Relaxed structures from a DFT study of the gas-phase silylation MoO2(acac)2 + SiH4 → MoO2(SiH3)(acac) + Hacac; Hacac: acetylacetone (enol), acac: acetylacetonate

They can include metastable forms and fragments. Learned potentials proposed many of the starting structures.

The products' complex (10 C, 18 H, 1 Mo, 6 O and 1 Si atoms, singlet), relaxed in ωB97X-D3(BJ):
36
pbc="F F F"
Mo 1.921 -1.762 0.524
C -2.536 -1.752 1.295
H -3.204 -1.218 1.983
H -2.597 -2.836 1.468
H -2.861 -1.562 0.26
C -1.101 -1.31 1.423
O -0.242 -2.037 0.855
C -0.788 -0.13 2.144
H -1.6 0.42 2.619
C 0.513 0.309 2.344
C 0.8 1.507 3.209
H 1.344 2.259 2.616
H 1.462 1.202 4.033
H -0.115 1.954 3.618
O 1.564 -0.239 1.839
C -2.397 2.17 -2.593
H -2.078 3.192 -2.834
H -2.729 1.662 -3.511
H -3.256 2.204 -1.906
C -1.292 1.382 -1.966
O -1.633 0.146 -1.647
C -0.03 1.885 -1.736
H 0.194 2.911 -2.023
C 0.984 1.083 -1.112
C 2.345 1.655 -0.841
H 3.091 1.065 -1.393
H 2.585 1.525 0.225
H 2.41 2.714 -1.122
O 0.727 -0.104 -0.785
O 2.389 -3.09 1.427
O 3.286 -1.23 -0.307
Si 1.063 -3.199 -1.407
H 0.386 -4.416 -0.884
H 2.147 -3.631 -2.332
H -0.813 -0.285 -1.268
H 0.063 -2.443 -2.216
